Relaxed structures from a DFT study of one Al atom on free-standing monolayer 1H-MoTe2 with one Mo vacancy

They can include metastable forms and reference structures, such as a clean host or a free molecule. Learned potentials proposed many of the starting structures, and made any amorphous part.

A slab (MoTe2), relaxed in r2SCAN+rVV10:
3
Lattice="3.5396 0 0 -1.7698 3.0653 0 0 0 18" pbc="T T F"
Te 1.77 1.022 7.206
Mo 0 2.044 9
Te 1.77 1.022 10.794

A slab (Mo20Te42, net moment 2 μB), relaxed in r2SCAN+rVV10:
62
Lattice="15.928 3.0653 0 -10.6187 12.2614 0 0 0 18" pbc="T T F"
Te 1.772 5.174 7.131
Te -5.265 11.208 7.128
Te 7.065 2.035 7.199
Te 3.544 2.054 7.236
Te -1.749 5.112 7.171
Te 5.305 5.131 7.207
Te 8.845 5.101 7.218
Te 12.395 5.089 7.206
Te -7.062 8.19 7.171
Te -3.546 8.16 7.214
Te -0.01 8.161 7.21
Te 3.544 8.197 7.213
Te 7.09 8.195 7.207
Te 10.626 8.168 7.207
Te -1.777 11.232 7.215
Te 1.72 11.212 7.161
Te 5.297 11.266 7.203
Te -0.051 14.274 7.163
Te 3.475 14.271 7.318
Te 0.063 1.956 7.395
Te -8.907 11.347 7.406
Mo 8.836 3.028 9.001
Mo 12.24 3.047 9.003
Mo -1.805 3.133 9.001
Mo 5.33 3.09 9
Mo 1.825 3.262 9.001
Mo -3.518 6.109 9
Mo 0.017 6.102 9.001
Mo 3.513 6.145 9.001
Mo 7.074 6.15 9
Mo 10.628 6.126 9.001
Mo -5.326 9.222 9
Mo -1.777 9.184 9.001
Mo 1.748 9.205 9.001
Mo 5.322 9.222 9.001
Mo 8.868 9.225 9
Mo 3.446 12.148 9.003
Mo -6.886 12.221 9
Mo -3.566 12.244 9
Mo 7.121 12.197 9
Mo 0.009 12.265 9.001
Te 0.062 1.952 10.604
Te -8.909 11.347 10.593
Te 3.471 14.268 10.692
Te 7.064 2.035 10.802
Te 3.543 2.053 10.764
Te -1.75 5.112 10.831
Te 5.305 5.131 10.795
Te 8.845 5.102 10.783
Te 12.395 5.091 10.798
Te -7.062 8.19 10.828
Te -3.546 8.16 10.786
Te -0.01 8.161 10.792
Te 3.545 8.197 10.788
Te 7.091 8.195 10.793
Te 10.626 8.169 10.794
Te -1.778 11.232 10.786
Te 1.719 11.211 10.843
Te 5.299 11.266 10.799
Te -0.053 14.274 10.841
Te 1.772 5.173 10.871
Te -5.265 11.207 10.872

A slab (Mo20Te42, net moment 2 μB), relaxed in r2SCAN+rVV10:
62
Lattice="15.928 3.0653 0 -10.6187 12.2614 0 0 0 18" pbc="T T F"
Te -1.778 5.173 7.149
Te -7.028 8.136 7.149
Te 1.73 11.234 7.136
Te -0.033 14.278 7.139
Te 3.511 2.033 7.203
Te 7.056 2.04 7.208
Te 1.752 5.143 7.171
Te 5.287 5.112 7.212
Te 8.842 5.089 7.209
Te 12.392 5.118 7.214
Te -3.543 8.185 7.209
Te -0.001 8.183 7.211
Te 3.531 8.191 7.205
Te 7.088 8.165 7.21
Te 10.627 8.164 7.202
Te -5.295 11.218 7.168
Te -1.767 11.25 7.218
Te 5.323 11.236 7.215
Te -0.041 2.061 7.331
Te -8.858 11.197 7.332
Te 3.658 14.373 7.495
Mo 8.855 3.027 9
Mo 5.282 3.061 9
Mo 12.203 3.059 9
Mo -1.83 3.23 9
Mo 1.803 3.161 9
Mo -3.53 6.138 9
Mo -0.017 6.12 9
Mo 7.075 6.118 9
Mo 10.608 6.126 9
Mo 3.504 6.15 9
Mo -5.333 9.197 9
Mo -1.77 9.2 9
Mo 1.759 9.234 9
Mo 5.313 9.184 9
Mo 8.876 9.201 9
Mo 3.443 12.106 9
Mo 7.194 12.128 9
Mo -6.984 12.248 9
Mo -3.558 12.252 9
Mo 0.035 12.287 9
Te 3.658 14.373 10.506
Te -0.041 2.061 10.668
Te -8.858 11.197 10.668
Te 3.511 2.033 10.796
Te 7.056 2.041 10.792
Te 1.752 5.143 10.828
Te 5.287 5.112 10.788
Te 8.842 5.089 10.79
Te 12.392 5.119 10.786
Te -3.543 8.185 10.791
Te -0.001 8.182 10.789
Te 3.531 8.191 10.795
Te 7.088 8.165 10.79
Te 10.627 8.164 10.798
Te -5.295 11.218 10.831
Te -1.767 11.25 10.782
Te 5.323 11.236 10.785
Te -1.778 5.173 10.851
Te -7.027 8.136 10.851
Te 1.73 11.234 10.864
Te -0.034 14.278 10.861

A slab (Mo20Te42, net moment 2 μB), relaxed in r2SCAN+rVV10:
62
Lattice="15.928 3.0653 0 -10.6187 12.2614 0 0 0 18" pbc="T T F"
Te 1.749 5.204 7.148
Te -7.069 8.191 7.141
Te -5.311 11.239 7.135
Te 10.57 2.041 7.171
Te 3.509 2.088 7.215
Te 7.042 2.059 7.205
Te 8.83 5.119 7.212
Te 12.383 5.119 7.204
Te -1.786 5.162 7.168
Te 5.285 5.152 7.209
Te -3.578 8.202 7.219
Te -0.035 8.196 7.208
Te 3.517 8.218 7.202
Te 7.072 8.21 7.21
Te 10.605 8.187 7.208
Te 1.692 11.232 7.151
Te -1.804 11.265 7.211
Te 5.271 11.269 7.213
Te 0.014 2.084 7.333
Te 3.514 14.292 7.332
Te -8.993 11.341 7.494
Mo 5.291 3.106 8.999
Mo 8.822 3.055 9
Mo 12.259 3.076 9.001
Mo -1.832 3.184 8.999
Mo 1.8 3.264 8.999
Mo -3.55 6.149 9
Mo -0.017 6.141 9
Mo 10.608 6.141 9
Mo 3.495 6.181 9
Mo 7.064 6.164 9
Mo -5.377 9.245 9
Mo -1.801 9.223 9
Mo 1.73 9.231 9
Mo 5.29 9.221 9.001
Mo 8.851 9.252 9
Mo 7.145 12.137 9.001
Mo 3.402 12.158 9.001
Mo -6.922 12.285 9
Mo -3.594 12.264 9
Mo -0.01 12.283 9
Te -8.992 11.342 10.507
Te 0.014 2.083 10.664
Te 3.513 14.291 10.671
Te 10.569 2.041 10.83
Te 3.508 2.089 10.783
Te 7.041 2.059 10.795
Te 8.83 5.119 10.788
Te 12.383 5.12 10.796
Te -1.786 5.162 10.831
Te 5.285 5.152 10.791
Te -3.578 8.202 10.782
Te -0.035 8.196 10.791
Te 3.517 8.217 10.798
Te 7.072 8.209 10.79
Te 10.605 8.187 10.792
Te -1.804 11.265 10.789
Te 5.271 11.269 10.789
Te 1.749 5.203 10.851
Te -7.068 8.19 10.86
Te -5.311 11.239 10.865
Te 1.691 11.231 10.851

A slab (Mo20Te42), relaxed in r2SCAN+rVV10:
62
Lattice="15.928 3.0653 0 -10.6187 12.2614 0 0 0 18" pbc="T T F"
Te -1.774 5.171 7.124
Te 1.744 5.179 7.127
Te -5.283 11.216 7.126
Te -0.058 14.275 7.13
Te 7.051 2.042 7.21
Te 3.526 2.052 7.216
Te 5.28 5.132 7.211
Te 8.832 5.098 7.217
Te 12.373 5.11 7.215
Te -7.047 8.164 7.154
Te -3.562 8.179 7.219
Te -0.022 8.173 7.212
Te 3.522 8.201 7.214
Te 7.09 8.188 7.221
Te 10.628 8.169 7.198
Te -1.782 11.247 7.221
Te 1.713 11.23 7.151
Te 5.299 11.224 7.185
Te -0.015 1.995 7.487
Te -8.928 11.285 7.494
Te 3.589 14.348 7.488
Mo 8.849 3.024 9
Mo 12.167 3.049 9
Mo 5.294 3.085 9
Mo -1.882 3.276 9
Mo 1.852 3.281 9
Mo -3.52 6.117 9
Mo -0.018 6.094 9
Mo 3.479 6.149 9
Mo 7.061 6.133 9
Mo 10.605 6.138 9
Mo -5.349 9.238 9
Mo -1.786 9.194 9
Mo 1.727 9.223 9
Mo 5.303 9.211 9
Mo 8.898 9.222 9
Mo 3.456 12.088 9
Mo 7.137 12.085 9
Mo -6.884 12.248 9
Mo -3.584 12.243 9
Mo 0.01 12.298 9
Te -0.014 1.995 10.513
Te -8.929 11.286 10.507
Te 3.59 14.348 10.512
Te 7.051 2.042 10.79
Te 3.526 2.053 10.784
Te 5.28 5.132 10.789
Te 8.832 5.098 10.784
Te 12.373 5.11 10.785
Te -7.047 8.164 10.847
Te -3.562 8.179 10.781
Te -0.022 8.173 10.787
Te 3.522 8.2 10.786
Te 7.089 8.188 10.779
Te 10.628 8.169 10.802
Te -1.781 11.247 10.78
Te 1.713 11.23 10.849
Te 5.298 11.224 10.815
Te -1.774 5.171 10.877
Te 1.744 5.179 10.872
Te -5.283 11.216 10.875
Te -0.058 14.275 10.871

A slab (Mo20Te42), relaxed in r2SCAN+rVV10:
62
Lattice="15.928 3.0653 0 -10.6187 12.2614 0 0 0 18" pbc="T T F"
Te -1.777 5.156 7.126
Te -7.04 8.151 7.13
Te 1.703 11.217 7.123
Te -0.063 14.259 7.128
Te 7.051 2.027 7.214
Te 3.544 2.054 7.185
Te 5.277 5.123 7.222
Te 8.829 5.084 7.211
Te 12.373 5.105 7.215
Te 1.747 5.154 7.153
Te -3.555 8.173 7.221
Te -0.008 8.164 7.22
Te 3.524 8.197 7.199
Te 7.082 8.176 7.217
Te 10.619 8.163 7.211
Te -5.288 11.208 7.151
Te -1.773 11.234 7.213
Te 5.301 11.238 7.214
Te -0.015 1.963 7.495
Te -8.927 11.274 7.489
Te 3.574 14.329 7.486
Mo 8.849 3.016 9
Mo 12.147 3.041 9
Mo 5.285 3.064 9
Mo 1.879 3.216 9.001
Mo -1.871 3.253 9
Mo -3.516 6.113 9
Mo -0.031 6.087 9
Mo 7.072 6.126 9
Mo 10.595 6.119 9
Mo 3.477 6.172 9
Mo -5.362 9.198 9
Mo -1.775 9.195 9
Mo 1.757 9.233 9
Mo 5.296 9.193 9
Mo 8.87 9.228 9
Mo 3.398 12.071 9
Mo 7.189 12.089 9
Mo -3.557 12.223 9
Mo -6.902 12.289 9
Mo 0.027 12.276 9
Te -0.015 1.963 10.507
Te -8.926 11.273 10.512
Te 3.574 14.328 10.514
Te 7.051 2.027 10.787
Te 3.544 2.054 10.815
Te 5.277 5.123 10.779
Te 8.829 5.084 10.79
Te 12.373 5.104 10.784
Te 1.747 5.154 10.848
Te -3.555 8.173 10.78
Te -0.008 8.164 10.781
Te 3.524 8.197 10.802
Te 7.082 8.176 10.784
Te 10.619 8.163 10.79
Te -5.288 11.208 10.849
Te -1.772 11.234 10.788
Te 5.301 11.238 10.786
Te -1.777 5.156 10.874
Te -7.04 8.151 10.87
Te 1.704 11.217 10.877
Te -0.062 14.259 10.872

A slab (Mo20Te42), relaxed in r2SCAN+rVV10:
62
Lattice="15.928 3.0653 0 -10.6187 12.2614 0 0 0 18" pbc="T T F"
Te 1.755 5.166 7.13
Te -7.023 8.155 7.128
Te -5.272 11.205 7.123
Te 1.719 11.222 7.126
Te 3.53 2.049 7.214
Te 7.052 2.03 7.198
Te 5.291 5.122 7.217
Te 8.838 5.086 7.221
Te 12.363 5.119 7.186
Te -1.768 5.155 7.151
Te -3.548 8.186 7.212
Te -0.006 8.173 7.221
Te 3.534 8.192 7.21
Te 7.096 8.181 7.211
Te 10.632 8.17 7.213
Te -1.772 11.25 7.219
Te 5.307 11.24 7.214
Te -0.043 14.275 7.152
Te -0.006 1.971 7.488
Te -8.902 11.27 7.487
Te 3.602 14.345 7.495
Mo 8.83 3.002 9
Mo 5.304 3.067 9
Mo 12.187 3.095 9
Mo -1.896 3.218 9
Mo 1.849 3.257 9
Mo -3.512 6.147 9
Mo 0.009 6.096 9
Mo 3.486 6.144 9
Mo 7.072 6.138 9
Mo 10.617 6.122 9
Mo -5.349 9.224 9
Mo -1.781 9.204 9
Mo 1.758 9.237 9
Mo 5.316 9.194 9
Mo 8.877 9.232 9
Mo 3.415 12.091 9
Mo 7.206 12.075 9
Mo -6.858 12.247 9
Mo -3.579 12.243 9
Mo 0.039 12.269 9
Te -0.006 1.971 10.512
Te -8.901 11.269 10.513
Te 3.602 14.345 10.505
Te 3.53 2.049 10.786
Te 7.052 2.03 10.802
Te 5.291 5.122 10.783
Te 8.838 5.086 10.779
Te 12.362 5.119 10.814
Te -1.768 5.155 10.849
Te -3.548 8.186 10.787
Te -0.006 8.174 10.779
Te 3.534 8.192 10.79
Te 7.096 8.181 10.789
Te 10.632 8.17 10.786
Te -1.772 11.25 10.78
Te 5.307 11.24 10.785
Te -0.043 14.275 10.848
Te 1.755 5.166 10.87
Te -7.023 8.154 10.872
Te -5.271 11.205 10.877
Te 1.719 11.222 10.874

A slab (AlMo20Te42, net moment 1 μB), relaxed in r2SCAN+rVV10:
63
Lattice="15.928 3.0653 0 -10.6187 12.2614 0 0 0 18" pbc="T T F"
Te -1.779 5.193 6.2
Te 1.763 11.255 6.241
Te -0.102 14.272 6.186
Te 3.518 1.967 6.333
Te 7.037 2.032 6.308
Te 1.751 5.097 6.259
Te 5.281 5.092 6.3
Te 8.819 5.097 6.286
Te 12.363 5.125 6.284
Te -7.057 8.178 6.347
Te -3.548 8.191 6.322
Te 0.014 8.182 6.299
Te 3.55 8.187 6.293
Te 7.085 8.177 6.313
Te 10.624 8.188 6.287
Te -5.308 11.225 6.341
Te -1.768 11.235 6.298
Te -0.084 1.979 6.397
Te 5.376 11.284 6.352
Te 3.484 14.378 6.35
Te -8.883 11.247 6.595
Mo 12.157 3.013 8.029
Mo -1.817 3.252 8.039
Mo 8.84 3.039 8.083
Mo 1.799 3.102 8.085
Mo 5.272 3.056 8.111
Mo -3.513 6.125 8.093
Mo -0.015 6.104 8.074
Mo 3.504 6.13 8.082
Mo 7.06 6.114 8.089
Mo 10.584 6.142 8.068
Mo -1.754 9.195 8.095
Mo 1.786 9.228 8.082
Mo 5.308 9.192 8.1
Mo 8.881 9.183 8.112
Mo 3.486 12.207 8.068
Mo -3.52 12.252 8.109
Mo 0.018 12.294 8.072
Mo -5.299 9.193 8.156
Mo -6.981 12.24 8.201
Mo 7.184 12.191 8.222
Te 3.689 14.484 9.51
Te -0.049 1.901 9.631
Te 12.388 5.105 9.803
Te 7.065 2.048 9.893
Te 3.517 2.052 9.935
Te -1.755 5.141 9.938
Te 1.74 5.107 9.898
Te 5.282 5.114 9.884
Te 8.839 5.096 9.874
Te 10.646 8.148 9.894
Te -3.496 8.158 9.907
Te 0.025 8.171 9.868
Te 3.527 8.166 9.883
Te 7.081 8.154 9.888
Te -1.729 11.239 9.883
Te 5.295 11.236 9.913
Te 1.756 11.269 9.907
Te -0.047 14.283 9.937
Te -6.992 8.091 9.987
Te -5.208 11.223 9.972
Te -8.583 11.089 10.23
Al 5.138 13.587 11.814

A slab (AlMo20Te42, net moment 1 μB), relaxed in r2SCAN+rVV10:
63
Lattice="15.928 3.0653 0 -10.6187 12.2614 0 0 0 18" pbc="T T F"
Te 3.525 2.045 7.219
Te 7.061 2.043 7.201
Te -0.005 2.14 7.24
Te 5.301 5.122 7.204
Te 8.841 5.098 7.205
Te 12.394 5.097 7.221
Te -1.786 5.163 7.157
Te 1.778 5.169 7.157
Te -7.034 8.138 7.156
Te -3.548 8.184 7.21
Te -0.006 8.165 7.209
Te 3.545 8.19 7.201
Te 7.091 8.176 7.206
Te 10.627 8.161 7.2
Te -8.766 11.195 7.242
Te -5.259 11.227 7.157
Te -1.761 11.241 7.21
Te 1.73 11.2 7.158
Te 5.314 11.252 7.22
Te -0.058 14.284 7.156
Te 3.454 14.254 7.239
Mo 8.837 3.04 9
Mo 12.226 3.031 9
Mo 5.305 3.081 9
Al 15.923 3.065 9.002
Mo -1.831 3.216 9
Mo 1.819 3.22 9
Mo -3.535 6.136 9
Mo -0.005 6.109 9
Mo 7.077 6.131 9
Mo 10.607 6.124 9
Mo 3.522 6.153 9
Mo -5.33 9.212 9
Mo -1.771 9.196 9
Mo 1.759 9.198 9
Mo 5.32 9.193 9
Mo 8.876 9.201 9
Mo 3.439 12.134 9
Mo 7.186 12.14 9.001
Mo -6.921 12.241 9.001
Mo -3.54 12.254 9
Mo 0.019 12.271 9
Te 3.525 2.045 10.781
Te 7.061 2.043 10.799
Te -0.005 2.141 10.761
Te 5.301 5.122 10.797
Te 8.841 5.098 10.795
Te 12.394 5.097 10.779
Te -1.786 5.163 10.843
Te 1.778 5.169 10.843
Te -7.034 8.138 10.844
Te -3.547 8.184 10.789
Te -0.007 8.165 10.791
Te 3.545 8.19 10.8
Te 7.091 8.176 10.795
Te 10.627 8.162 10.8
Te -8.765 11.194 10.761
Te -5.258 11.227 10.843
Te -1.761 11.241 10.79
Te 1.729 11.2 10.843
Te 5.314 11.252 10.782
Te -0.058 14.284 10.844
Te 3.453 14.253 10.762

A slab (AlMo20Te42, net moment 1 μB), relaxed in r2SCAN+rVV10:
63
Lattice="15.928 3.0653 0 -10.6187 12.2614 0 0 0 18" pbc="T T F"
Te -8.638 11.18 7.072
Te -5.217 11.221 7.141
Te 5.312 11.205 7.134
Te 3.323 14.242 7.075
Te -0.097 14.283 7.142
Te 7.051 2.05 7.214
Te -1.752 5.137 7.196
Te 1.744 5.144 7.197
Te 5.284 5.115 7.222
Te 8.841 5.108 7.221
Te -3.532 8.16 7.216
Te -0.006 8.152 7.234
Te 3.536 8.166 7.209
Te 7.096 8.161 7.206
Te 10.646 8.162 7.211
Te -1.759 11.228 7.21
Te 1.745 11.2 7.179
Te 8.881 11.2 7.178
Te 3.498 2.062 7.266
Te 12.414 5.12 7.264
Te -0.005 1.907 7.631
Al 5.309 14.555 8.806
Mo 3.539 12.183 8.943
Mo 7.081 12.186 8.94
Mo 8.835 3.044 9.008
Mo 12.207 3.015 8.981
Mo 5.307 3.081 9.023
Mo -3.52 6.128 9.025
Mo 3.51 6.142 9.026
Mo 7.061 6.126 9.009
Mo 10.604 6.136 9.021
Mo -5.307 9.22 8.989
Mo -1.772 9.193 9.012
Mo 1.765 9.19 9.007
Mo 5.319 9.207 8.982
Mo 8.882 9.181 9
Mo -6.903 12.213 8.979
Mo -3.533 12.252 9.005
Mo 0.005 12.283 8.991
Mo -1.85 3.262 9.099
Mo 1.833 3.268 9.1
Mo -0.005 6.111 9.054
Te -8.772 11.263 10.72
Te 3.461 14.329 10.722
Te 3.549 2.013 10.801
Te 7.068 2.04 10.811
Te -0.007 2.238 10.83
Te 5.298 5.121 10.817
Te 8.83 5.104 10.804
Te 12.362 5.075 10.802
Te -3.556 8.19 10.8
Te 0 8.198 10.816
Te 3.559 8.206 10.8
Te 7.083 8.183 10.788
Te 10.621 8.173 10.819
Te -5.247 11.218 10.84
Te -1.751 11.244 10.795
Te 1.788 11.25 10.782
Te 5.315 11.25 10.772
Te 8.838 11.242 10.773
Te -0.064 14.278 10.844
Te -1.79 5.212 10.928
Te 1.782 5.22 10.927

A slab (Mo20Te42, net moment 2 μB), relaxed in r2SCAN+rVV10:
62
Lattice="15.928 3.0653 0 -10.6187 12.2614 0 0 0 18" pbc="T T F"
Te -1.76 5.144 7.137
Te 1.757 5.15 7.138
Te -5.257 11.215 7.147
Te -0.064 14.279 7.147
Te 3.538 2.036 7.214
Te 7.06 2.041 7.201
Te 5.29 5.123 7.209
Te 8.832 5.105 7.21
Te 12.375 5.1 7.214
Te -7.047 8.173 7.17
Te -3.538 8.171 7.21
Te 0 8.166 7.217
Te 3.542 8.193 7.208
Te 7.087 8.19 7.211
Te 10.632 8.173 7.204
Te -1.766 11.237 7.208
Te 1.737 11.236 7.167
Te 5.308 11.267 7.202
Te -8.82 11.265 7.328
Te 3.5 14.33 7.329
Te -0.004 1.906 7.491
Mo 8.835 3.038 8.999
Mo 12.211 3.033 8.998
Mo 5.306 3.076 9
Mo -1.857 3.224 9.001
Mo 1.847 3.229 9.001
Mo -3.508 6.12 9
Mo 0 6.088 9
Mo 3.498 6.141 9
Mo 7.065 6.139 9
Mo 10.603 6.133 9
Mo -5.317 9.216 8.999
Mo -1.772 9.194 8.999
Mo 1.763 9.215 8.999
Mo 5.314 9.22 8.999
Mo 8.878 9.216 8.999
Mo -6.914 12.23 8.998
Mo -3.545 12.248 8.999
Mo 3.473 12.184 8.997
Mo 7.139 12.185 8.997
Mo 0.006 12.281 8.999
Te -0.004 1.91 10.513
Te -8.821 11.266 10.666
Te 3.501 14.331 10.665
Te 3.539 2.035 10.784
Te 7.06 2.04 10.797
Te 5.29 5.123 10.79
Te 8.832 5.104 10.789
Te 12.375 5.098 10.784
Te -7.048 8.174 10.827
Te -3.539 8.171 10.788
Te 0 8.166 10.782
Te 3.542 8.194 10.79
Te 7.087 8.191 10.787
Te 10.631 8.173 10.795
Te -1.766 11.237 10.79
Te 1.738 11.237 10.83
Te 5.308 11.268 10.794
Te -0.062 14.279 10.85
Te -1.76 5.145 10.863
Te 1.758 5.151 10.862
Te -5.258 11.215 10.85
